Relaxed structures: amorphous Al0.9In0.1O0.91N0.39 on 4H-SiC

The learned potential PET-MAD made the insulator by melting and quenching. DFT then relaxed each cell, the stacks only partly.

A cell of the glass alone (Al50In6N22O51), relaxed in r2SCAN:
129
Lattice="11.3587 0.1336 -0.1641 0.1336 12.0352 0.0817 -0.1641 0.0817 11.7633" pbc="T T T"
O 6.059 10.089 0.046
O 10.35 7.661 0.066
O 8.787 9.971 0.105
Al 11.201 3.548 0.156
Al 7.218 6.784 0.202
O 11.256 11.379 0.272
O 3.415 2.309 0.739
Al 2.729 3.954 0.679
Al 8.09 4.218 0.667
Al 0.322 0.744 0.864
Al 7.468 1.439 0.859
O 6.483 5.267 0.926
O 1.377 6.917 1.142
O 9.896 4.617 1.219
O 4.185 11.931 1.196
O 10.755 2.231 1.29
Al 9.321 8.727 1.336
Al 3.13 6.927 1.386
O 1.127 4.019 1.493
O 3.682 5.213 1.537
Al 5.603 10.912 1.506
N 7.871 7.672 1.646
O 8.935 0.65 1.755
Al 3.262 1.148 2.134
N 7.67 2.895 2.1
O 6.752 12.087 2.053
Al 5.317 5.426 2.182
O 1.551 0.751 2.268
Al 9.416 2.252 2.382
O 11.031 8.687 2.37
Al 11.142 4.588 2.471
O 8.915 9.974 2.726
Al 0.905 7.337 2.781
O 5.521 9.629 2.754
O 5.268 7.131 2.896
Al 8.241 11.599 2.947
Al 6.811 8.211 2.959
N 2.687 7.605 3.244
O 4.185 2.053 3.295
Al 4.21 8.632 3.386
O 10.395 3.311 3.499
Al 10.56 9.967 3.471
In 6.33 2.58 3.647
O 0.226 5.89 3.592
O 5.674 4.597 3.651
Al 1.207 0.267 4.03
N 11.113 11.618 3.99
N 3.081 11.973 4.694
N 8.236 11.966 4.709
N 7.011 7.915 4.842
Al 3.991 1.364 4.912
Al 10.954 3.004 5.102
In 5.918 6.058 5.069
O 3.795 9.099 5.076
Al 2.856 7.5 5.179
N 10.288 9.427 5.235
O 0.845 1.527 5.449
Al 0.342 5.757 5.432
Al 9.833 11.387 5.367
N 5.763 1.562 5.462
In 9.056 7.764 5.598
Al 6.897 0.189 5.931
N 0.786 4.086 5.869
O 10.025 5.979 5.869
Al 3.283 10.637 5.908
N 1.278 7.25 6.042
O 9.513 2.922 6.077
O 4.105 6.564 6.051
O 3.536 2.605 6.238
O 6.036 4.395 6.338
Al 0.444 8.931 6.376
Al 6.766 8.94 6.438
O 1.622 10.244 6.368
Al 1.817 2.81 6.575
O 6.399 10.666 6.586
Al 5.267 2.829 6.691
N 10.037 12.029 7.1
Al 9.179 1.675 7.245
In 0.77 12.072 7.203
O 5.338 8.614 7.432
O 7.58 0.857 7.539
N 8.145 8.295 7.511
O 3.965 11.216 7.543
In 9.996 4.636 7.552
Al 4.471 7.136 7.724
Al 6.494 4.68 8.012
Al 1.202 7.037 8.043
O 1.395 2.027 8.078
O 8.089 5.275 8.228
N 0.141 8.554 8.155
Al 5.382 10.214 8.248
O 0.546 5.377 8.348
O 5.855 3.046 8.407
O 5.774 6.205 8.462
O 2.93 7.353 8.532
Al 9.704 8.586 8.524
O 9.607 2.751 8.609
Al 8.688 11.435 8.608
Al 7.555 7.029 8.907
N 1.329 11.5 9.146
O 6.972 10.63 9.18
Al 3.149 11.21 9.215
O 9.383 7.103 9.411
Al 0.333 9.978 9.426
N 9.839 10.163 9.462
Al 1.387 1.279 9.692
In 7.039 1.868 9.727
N 4.073 9.701 9.679
N 8.738 0.492 10.015
Al 1.05 5.162 10.033
O 3.175 0.782 10.085
Al 2.746 8.251 10.192
Al 9.686 2.048 10.26
O 1.238 6.896 10.258
N 6.711 7.991 10.472
O 10.867 4.94 10.669
Al 7.308 9.748 10.74
O 2.3 4.281 10.762
O 1.26 9.241 10.774
Al 9.71 6.277 10.918
N 0.186 1.922 10.972
Al 5.022 8.818 11.018
Al 9.712 11.168 11.055
O 8.136 5.679 11.212
N 8.243 2.791 11.311
O 5.844 1.372 11.41
Al 4.112 1.176 11.512
Al 0.508 7.858 11.564
N 3.71 7.853 11.759

A cell of the glass alone (Al50In6N22O51), relaxed in r2SCAN:
129
Lattice="11.4714 -0.1573 -0.0474 -0.1573 11.9009 -0.1844 -0.0474 -0.1844 11.578" pbc="T T T"
Al 4.026 8.561 -0.149
Al 10.886 8.251 0.113
Al 9.254 1.285 0.274
O 9.099 11.403 0.264
O 4.687 11.784 0.269
O 11.179 1.426 0.404
Al 3.638 3.534 0.377
N 10.785 4.662 0.638
N 3.591 6.909 0.628
O -0.08 10.047 0.615
Al 5.853 10.332 0.711
O 2.028 2.955 0.835
Al 5.997 1.127 0.931
Al 7.799 7.733 0.939
O 7.411 9.443 0.994
Al 1.624 10.283 0.973
Al 9.087 4.159 1.115
Al 5.149 6.031 1.234
Al 1.883 7.18 1.247
N 9.76 7.587 1.38
Al 1.113 1.525 1.524
O 4.635 9.287 1.484
O 9.005 2.491 1.6
Al 0.783 4.088 1.613
O 6.653 11.671 1.695
O 1.854 0.005 1.768
Al 8.207 10.807 1.82
N 4.289 4.435 1.923
N 6.617 6.767 2.022
O 1.71 8.821 2.084
Al 10.66 6.052 2.175
O 6.467 2.291 2.26
N 1.208 5.776 2.254
O 9.294 4.982 2.716
O 0.595 2.711 2.8
O 9.16 0.29 2.935
Al 8.097 1.721 2.963
Al 5.375 3.454 2.996
Al 10.115 8.588 2.962
Al 4.609 8.874 3.167
N 8.772 9.75 3.384
O 11.277 9.926 3.414
In 3.004 5.406 3.482
O 10.696 7.074 3.734
Al 1.493 9.589 3.833
Al 6.25 6.474 3.865
N 4.337 7.113 3.907
O 3.307 9.859 3.932
Al 9.955 11.17 3.859
O 6.387 4.611 4.009
O 5.862 9.453 4.23
O 5.025 2.476 4.459
Al 7.567 9.123 4.545
N 8.143 2.351 4.705
In 9.1 4.355 4.669
O 1.635 8.075 4.802
In 0.548 2.33 4.851
O 1.356 5.407 5.036
Al 0.404 6.858 5.011
Al 6.55 3.147 5.121
N 10.685 0.476 5.341
N 7.098 7.408 5.284
Al 3.304 7.771 5.284
O 1.499 10.65 5.38
O 3.663 4.465 5.468
O 2.431 2.015 5.597
Al 3.299 10.585 5.561
N 10.609 3.356 5.805
Al 4.105 2.865 6.007
Al 9.382 1.769 6.092
Al 5.954 8.766 6.186
O 7.342 9.92 6.172
Al 0.001 11.268 6.238
O 4.077 9.062 6.349
O 8.053 5.015 6.386
Al 2.425 5.214 6.413
O 11.128 6.68 6.516
O 3.976 0.034 6.616
O 5.924 3.227 6.727
O 3.22 6.743 6.723
N 10.268 9.866 6.792
Al 7.557 6.664 7.038
Al 2.634 1.043 7.078
Al 8.579 10.396 7.335
In 10.878 4.682 7.407
Al 10.805 8.213 7.392
O 1.153 0.277 7.615
O 8.673 0.288 7.571
O 8.78 2.782 7.56
Al 7.312 3.832 7.676
O 1.577 4.692 7.828
N 5.975 7.819 7.831
N 3.432 2.521 7.915
O 9.06 7.444 7.856
Al 4.157 7.595 7.935
N 0.868 8.691 8.472
O 7.093 5.276 8.629
Al 8.423 1.544 8.746
In 1.363 10.663 8.847
Al 2.197 3.486 8.94
O 7.89 9.641 8.902
O 6.877 2.45 9.145
O 10.465 5.246 9.275
In 4.601 1.665 9.376
Al 8.768 8.138 9.424
O 3.42 -0.145 9.469
Al 6.415 8.683 9.454
O 0.861 2.613 9.551
N 3.436 7.326 9.558
Al 1.748 8.047 9.898
O -0.196 11.612 9.888
O 9.545 1.556 10.088
Al 11.312 1.319 10.208
Al 7.063 5.634 10.326
O 10.052 8.837 10.309
O 3.008 4.267 10.405
Al 3.756 5.868 10.546
Al 3.872 10.736 10.543
N 7.55 7.365 10.565
N 5.251 9.474 10.552
Al 11.25 5.376 10.745
Al 6.77 2.798 10.906
Al 10.336 10.487 10.941
O 5.431 5.411 11.008
N 2.477 9.548 11.012
N 0.732 7.076 11.221
N 5.022 2.345 11.354
O 7.78 4.222 11.37
O 7.407 1.251 11.456

A cell of the glass alone (Al50In6N22O51), relaxed in r2SCAN:
129
Lattice="11.389 0.0542 0.052 0.0542 11.3076 -0.0076 0.052 -0.0076 11.4157" pbc="T T T"
O 2.96 10.917 0.017
In 8.858 7.103 0.232
Al 7.183 9.945 0.194
In 2.133 2.139 0.449
O 3.653 5.218 0.547
N 8.353 2.381 0.62
Al 0.66 4.81 0.628
O 10.374 4.436 0.849
Al 7.419 4.164 0.9
N 5.691 3.359 1.096
Al 2.789 6.71 1.137
Al 0.124 9.118 1.197
Al 5.371 1.5 1.301
O 0.998 6.396 1.296
N 7.347 6.111 1.364
Al 6.056 7.472 1.396
O 1.387 3.651 1.737
O 4.305 7.497 1.658
N 10.23 7.841 1.707
O 1.136 0.681 1.751
Al 2.652 10.935 1.84
O 1.8 9.206 1.865
O 7.633 9.52 1.911
O 10.383 10.435 1.928
O 3.731 1.111 2.025
Al 4.462 4.395 1.986
O 6.592 1.26 2.541
Al 9.244 9.175 2.486
Al 10.132 3.946 2.586
Al 11.036 0.569 2.697
Al 8.212 2.117 2.675
O 8.243 4.053 2.727
Al 11.363 6.853 2.787
O 2.775 6.034 2.97
N 10.166 2.137 3.081
O 3.38 3.46 3.235
O 6.262 7.675 3.198
Al 1.876 4.506 3.287
Al 7.222 5.76 3.323
N 5.394 5.267 3.392
Al 4.394 6.92 3.405
N 11.264 5.155 3.583
Al 2.11 9.053 3.624
Al 3.118 1.485 3.749
N 2.794 10.822 3.754
O 0.493 8.202 3.879
Al 6.992 9.15 3.85
O 5.772 10.422 3.871
Al 6.239 0.776 4.247
N 9.004 8.933 4.296
O 11.144 11.086 4.33
O 7.889 1.601 4.424
N 3.637 8.311 4.363
O 4.684 1.612 4.601
Al 4.215 10.115 4.661
O 1.75 2.161 4.782
In 5.105 3.711 4.771
Al 10.73 9.43 4.78
N 7.927 6.024 5.041
In 10.793 1.642 5.27
Al 11.338 5.143 5.41
O 1.769 4.932 5.462
Al 8.26 7.722 5.645
O 6.817 8.779 5.628
O 6.521 0.343 6.113
Al 7.636 1.745 6.136
Al 2.015 3.226 6.127
O 11.165 3.57 6.23
Al 3.686 8.142 6.157
N 6.638 3.314 6.266
O 0.075 9.225 6.336
Al 7.605 4.914 6.441
O 3.722 3.941 6.453
O 10.938 6.384 6.56
O 4.446 6.59 6.645
N 4.323 9.857 6.574
O 2.156 7.411 6.656
Al 2.875 5.686 6.779
Al 6.315 9.968 6.879
N 9.309 1.646 6.966
Al 0.509 7.674 7.101
O 0.879 0.678 7.165
O 8.819 7.788 7.376
Al 9.998 3.289 7.61
Al 0.535 10.378 7.601
N 8.964 4.759 7.695
O 1.846 2.992 7.875
In 5.267 3.299 7.886
O 7.836 10.4 7.906
O 6.534 5.395 7.955
Al 5.521 6.785 8.018
Al 9.834 6.478 8.131
Al 3.533 10.396 8.145
Al 9.044 0.28 8.208
N 6.235 8.407 8.299
O 2.2 5.511 8.421
Al 1.718 1.4 8.547
O 10.437 10.502 8.593
O 3.396 0.788 8.732
Al 7.946 8.774 8.653
N 1.883 9.765 8.74
N 11.222 7.677 8.887
Al 1.154 4.176 8.97
O 10.902 3.555 9.123
Al 7.838 5.052 9.165
O 6.183 2.247 9.512
O 4.314 4.219 9.505
O 4.578 6.852 9.524
O 4.566 10.035 9.544
O 8.815 1.135 9.696
O 8.9 6.33 9.717
Al 1.363 8.17 9.803
Al 10.362 9.209 9.83
Al 5.253 8.474 9.858
Al 3.301 5.615 10.09
N 0.914 1.277 10.266
Al 4.422 0.298 10.431
N 8.612 9.082 10.437
Al 1.518 10.769 10.445
O 7.043 4.414 10.54
O 1.623 4.411 10.61
Al 7.391 1.493 10.655
Al 5.34 3.409 10.693
O 2.446 7.16 10.756
In 10.268 2.272 10.876
N 0.404 9.394 10.889
O 4.123 1.977 11.07
N 6.173 0.221 11.361
O 6.095 8.554 11.402

A cell of the glass alone (Al50In6N22O51), relaxed in r2SCAN:
129
Lattice="11.3222 -0.023 0.0078 -0.023 11.5189 -0.1898 0.0078 -0.1898 11.5941" pbc="T T T"
O 2.807 3.937 0.036
O 3.537 9.765 -0.047
N 9.643 2.592 0.216
N 3.638 6.689 0.318
Al 8.415 7.357 0.326
In 10.702 4.506 0.492
Al 4.081 11.478 0.505
Al 2.268 5.58 0.617
Al 5.442 6.458 0.764
N 5.858 11.166 0.915
O 9.367 6.1 1.038
Al 3.464 8.304 1.121
O 7.929 8.781 1.272
O 7.497 3.372 1.404
Al 1.24 0.542 1.516
O 1.687 2.312 1.592
O 5.213 8.253 1.555
Al 6.339 9.562 1.671
O 2.979 0.246 2.065
Al 9.042 2.645 2.088
O 1.916 5.34 2.339
Al 6.142 3.781 2.548
N 5.997 5.676 2.465
O 2.303 8.161 2.545
N 0.094 11.388 2.511
N 4.863 2.464 2.557
N 10.174 4.027 2.631
Al 3.132 2.049 2.745
O 8.517 1.085 2.763
Al 9.129 5.58 2.753
N 7.39 6.173 3.06
In 6.29 0.945 3.206
In 0.714 9.447 3.22
O 6.664 10.099 3.29
Al 2.47 6.578 3.475
In 8.23 8.289 3.455
Al 9.627 0.009 3.63
O 9.802 9.709 3.652
In 0.629 3.986 3.809
O 9.915 6.792 3.779
O 7.066 3.312 4.025
Al 0.93 0.737 4.14
Al 5.917 6.6 4.205
N 1.996 2.259 4.321
O 4.034 6.979 4.335
O 10.621 1.194 4.606
O 1.761 10.891 4.62
N 1.364 5.974 4.936
Al 6.09 10.03 4.984
Al 11.09 6.956 5.069
N 6.737 8.137 5.077
O 0.087 8.686 5.249
O 8.689 11.086 5.196
N 6.167 0.462 5.308
O 4.367 9.636 5.293
Al 6.676 3.851 5.582
Al 10.097 9.949 5.576
O 10.74 3.598 5.693
O 6.067 5.529 5.661
Al 3.719 8.018 5.767
Al 2.955 10.617 5.826
Al 10.488 1.826 6.187
Al 2.344 2.235 6.178
Al 7.667 0.483 6.464
Al 2.279 5.434 6.475
Al 5.213 1.262 6.619
O 3.053 3.827 6.632
O 10.229 6.329 6.56
Al 7.58 8.496 6.639
O 2.448 9.013 6.597
O 10.798 11.251 6.598
O 5.494 3.045 6.665
N 3.414 0.79 6.784
O 9.297 8.908 6.768
O 7.91 4.362 6.853
O 3.562 6.641 6.95
O 6.714 9.975 6.926
O 8.844 1.834 6.956
Al 10.814 4.736 6.979
O 0.764 2.032 7.168
Al 6.956 5.833 7.191
O 1.034 5.146 7.769
Al 9.765 7.536 7.77
Al 4.428 3.99 7.869
N 6.468 0.839 8.03
N 7.827 7.236 8.043
Al 8.543 3.238 8.052
Al 1.54 8.768 8.105
Al 11.105 11.164 8.267
O 10.209 3.772 8.367
O 5.764 5.308 8.416
Al 6.258 10.634 8.491
O 0.018 7.785 8.644
Al 0.078 2.51 8.73
Al 3.903 6.669 8.74
N 1.459 10.505 8.752
In 3.086 0.458 8.961
O 4.576 10.462 9.051
N 3.348 5.001 9.161
O 2.708 7.983 9.173
O 10.47 1.13 9.274
O 4.701 2.814 9.279
O 5.136 7.864 9.26
Al 6.298 2.057 9.353
Al 1.558 4.823 9.49
N 7.577 3.475 9.617
Al 6.873 7.903 9.595
O 10.417 10.164 9.556
O 1.236 3.029 9.885
Al 3.943 9.052 9.896
N 7.27 9.765 9.868
Al 6.66 5.056 10.043
Al 4.109 4.027 10.531
Al 0.039 7.447 10.526
Al 9.052 9.637 10.456
Al 0.759 10.279 10.466
O 9.554 7.912 10.717
O 6.883 1.317 10.849
N 0.741 5.705 10.959
N 6.954 6.645 10.965
Al 10.264 0.841 11.103
O 3.441 0.985 11.097
Al 7.904 2.727 11.326
O 5.561 4.523 11.313
O 0.8 8.786 11.313
Al 7.135 11.203 11.251
N 0.726 0.443 11.39
Al 2.012 2.108 11.388
O 8.943 11.155 11.41

A cell of the glass alone (Al50In6N22O51), relaxed in r2SCAN:
129
Lattice="11.7035 0.0876 0.1977 0.0876 11.422 -0.1651 0.1977 -0.1651 11.4931" pbc="T T T"
O 1.515 5.4 -0.029
In 0.264 3.632 0.094
In 4.534 2.795 0.405
Al 5.685 8.695 0.427
O 8.802 0.432 0.514
O 2.121 10.747 0.476
Al 10.715 0.417 0.647
Al 6.931 0.298 0.737
Al 3.104 5.476 0.75
Al 2.617 8.902 0.661
O 6.666 10.05 1.122
O 2.984 7.118 1.422
O 7.944 3.733 1.459
O 9.835 9.197 1.488
N 5.87 1.522 1.665
O 10.675 4.991 1.739
N 3.471 3.965 1.844
In 10.439 7.17 1.902
O 5.447 8.152 2.122
O 11.465 0.061 2.196
O 0.874 3.14 2.17
Al 1.638 11.062 2.199
Al 6.893 2.755 2.522
Al 9.114 4.514 2.537
O 2.504 9.304 2.468
Al 3.861 7.707 2.817
Al 6.517 9.405 2.815
Al 2.375 2.798 2.985
O 8.634 6.116 2.974
N 2.67 0.967 3.235
Al 11.569 4.325 3.249
In 10.597 10.056 3.334
Al 4.197 4.547 3.447
In 4.817 0.853 3.54
O 10.079 3.362 3.509
O 5.826 3.895 3.499
O 7.851 8.824 3.748
O 4.137 6.239 3.814
N 10.501 7.978 3.884
O 0.943 10.57 3.915
N 7.735 2.208 3.997
N 5.851 10.531 4.058
N 0.495 5.455 4.176
Al 8.722 7.359 4.241
Al 9.449 1.913 4.4
O 3.778 8.504 4.441
O 9.453 0.11 4.514
Al 2.152 9.352 4.454
N 2.965 3.697 4.603
Al 1.782 0.506 4.924
Al 6.475 3.035 4.929
Al 11.668 7.155 4.999
O 0.642 1.757 5.128
O 1.28 8.135 5.29
In 7.904 10.443 5.278
Al 1.714 4.881 5.396
Al 4.653 9.986 5.366
N 5.156 1.939 5.541
Al 4.044 6.963 5.51
N 2.899 10.641 5.722
O 9.862 2.513 6.043
N 8.287 6.973 5.958
Al 3.656 2.844 6.108
O 5.537 6.163 6.139
O 7.113 3.977 6.275
O 5.156 8.51 6.358
N 2.649 6.167 6.451
Al 11.583 2.617 6.641
Al 6.686 7.448 6.55
O 0.732 4.114 6.709
N 9.227 9.554 6.717
O 5.952 10.802 6.674
O 11.242 7.204 6.812
Al 5.895 1.136 7.04
Al 8.424 2.936 6.952
Al 5.837 4.798 7.139
Al 1.317 7.371 7.087
Al 9.542 7.708 7.08
O 2.761 1.861 7.224
O 0.314 10.91 7.204
O 4.293 4.085 7.396
Al 10.33 10.725 7.396
Al 2.094 10.477 7.5
N 7.524 1.601 7.683
Al 5.555 9.516 7.822
O 2.089 8.722 7.982
O 9.06 4.046 8.148
Al 3.034 5.442 8.161
O 6.841 8.364 8.154
N 11.509 2.358 8.454
Al 0.735 4.016 8.517
O 5.074 1.489 8.597
O 6.457 5.45 8.676
O 1.336 6.152 8.708
Al 3.361 2.261 8.826
Al 8.207 5.399 8.806
N 9.166 6.938 8.843
N 4.258 10.049 8.891
O 2.456 3.853 9.047
O 4.051 6.808 9.002
O 9.895 0.152 9.058
O 1.721 -0.011 9.214
Al 11.724 0.718 9.303
Al 10.111 3.134 9.324
Al 7.072 1.798 9.447
Al 3.301 8.519 9.424
Al 7.906 8.088 9.534
Al 4.866 0.14 9.848
Al 5.421 6.233 9.996
N 11.147 4.494 10.051
Al 8.808 11.094 10.125
O 8.783 2.414 10.242
Al 10.126 6.015 10.252
O 8.853 9.312 10.324
N 6.812 0.151 10.359
Al 1.084 6.584 10.463
N 3.578 1.393 10.594
O 6.403 3.068 10.587
O 8.505 5.169 10.602
O 6.609 7.477 10.665
O 2.04 8.061 10.672
O 11.26 10.386 10.806
Al 2.003 0.439 10.916
N 0.316 1.377 11.027
Al 7.938 3.631 11.213
O 4.706 5.236 11.186
N 11.063 7.216 11.236
O 4.34 8.811 11.252
Al 10.407 8.971 11.274

A cell of the glass alone (Al50In6N22O51), relaxed in r2SCAN:
129
Lattice="11.3838 -0.0409 -0.0532 -0.0409 11.7459 -0.0251 -0.0532 -0.0251 11.411" pbc="T T T"
O 6.258 11.262 0.029
Al 7.771 4.045 0.216
O 4.423 1.855 0.328
O 6.04 4.629 0.316
Al 10.436 5.972 0.341
O 4.41 6.834 0.514
N 2.203 8.932 0.494
In 0.58 1.158 0.569
N 1.95 2.768 0.596
Al 0.53 8.2 0.805
Al 2.771 7.174 1.037
O 6.007 8.804 0.952
Al 1.416 4.489 1.095
O 10.536 9.243 1.203
N 1.099 6.516 1.384
Al 5.744 10.474 1.448
Al 3.502 2.777 1.723
O 3.223 4.626 1.665
Al 2.305 10.184 1.849
Al 5.309 7.458 2.01
N 7.853 3.855 2.116
Al 6.073 4.257 2.073
O 4.064 10.382 2.217
N 1.026 11.609 2.18
O 10.143 6.04 2.25
O 5.109 2.965 2.723
O 5.512 5.75 2.742
O 3.447 7.28 2.74
O 0.838 4.402 2.844
Al 8.936 5.059 3.02
Al 3.773 5.566 3.047
O 1.321 9.138 2.965
O 6.398 10.758 3.03
Al 0.446 6.13 3.062
In 10.85 10.149 3.095
N 2.807 2.177 3.367
O 5.834 8.178 3.522
Al 8.133 2.669 3.574
Al 1.585 0.874 3.712
Al 5.046 9.722 3.697
N 8.287 0.956 3.962
Al 1.695 3.519 4.107
O 9.553 3.744 4.054
Al 4.386 2.157 4.19
O 0.457 2.111 4.28
O 8.134 6.049 4.295
Al 2.045 8.471 4.392
O 10.094 8.537 4.379
O 3.087 4.808 4.462
Al 6.84 11.565 4.581
N 1.074 6.856 4.693
O 3.557 9.332 4.654
O 7.025 3.389 4.869
O 10.742 11.306 4.919
Al 8.826 7.521 5.019
N 5.274 0.783 5.06
Al 10.743 3.077 5.117
O 2.191 11.67 5.083
Al 9.341 0.551 5.39
O 5.652 10.089 5.391
Al 7.203 5.055 5.524
O 0.672 4.227 5.618
In 5.593 7.827 5.601
Al 3.944 11.001 5.609
Al 11.297 7.912 5.731
O 4.537 3.09 5.793
Al 6.098 2.242 5.935
Al 4.115 4.773 5.944
N 1.171 9.263 5.944
N 5.593 5.793 5.95
Al 0.758 11.016 6.04
O 7.611 8.141 6.082
O 7.904 11.464 6.146
Al 1.376 5.761 6.211
O 9.981 6.825 6.23
N 10.051 2.038 6.472
O 8.442 4.687 6.845
O 2.025 1.9 7.095
N 2.785 5.02 7.244
Al 8.661 2.964 7.361
O 0.989 7.164 7.438
Al 2.21 8.836 7.386
N 3.594 10.516 7.355
N 6.949 2.245 7.519
Al 0.266 1.716 7.577
O 3.829 7.87 7.598
Al 9.45 5.931 7.65
Al 7.981 8.66 7.743
O 9.478 9.492 7.748
N 0.186 11.618 7.788
Al 2.269 3.401 8.012
In 6.888 11.695 8.005
Al 4.748 9.387 8.274
In 3.292 0.562 8.379
Al 3.486 6.196 8.52
O 8.418 7.055 8.498
N 6.553 9.579 8.53
Al 9.956 10.937 8.475
O 0.635 3.077 8.748
O 10.804 5.42 8.685
O 9.285 3.164 8.99
O 1.715 9.372 9.025
O 8.771 0.337 9.051
In 5.748 3.146 9.066
O 3.476 2.795 9.199
O 4.828 5.186 9.245
O 5.293 0.849 9.26
Al 0.582 6.807 9.29
Al 0.957 10.929 9.411
Al 10.784 3.824 9.725
N 2.371 6.787 9.864
O 4.434 9.146 9.998
Al 8.827 1.787 10.06
O 10.731 10.487 10.074
N 2.056 0.423 10.198
Al 2.78 8.572 10.242
Al 8.148 6.944 10.251
O 6.394 7.149 10.272
Al 6.3 8.972 10.522
N 10.867 7.516 10.648
Al 2.885 1.977 10.712
N 7.188 2.398 10.718
O 8.229 8.745 10.691
Al 5.296 5.908 10.778
O 10.319 1.987 10.95
Al 9.914 9.117 10.905
Al 5.832 1.096 10.988
N 8.729 5.444 11.095
O 0.026 4.619 11.261
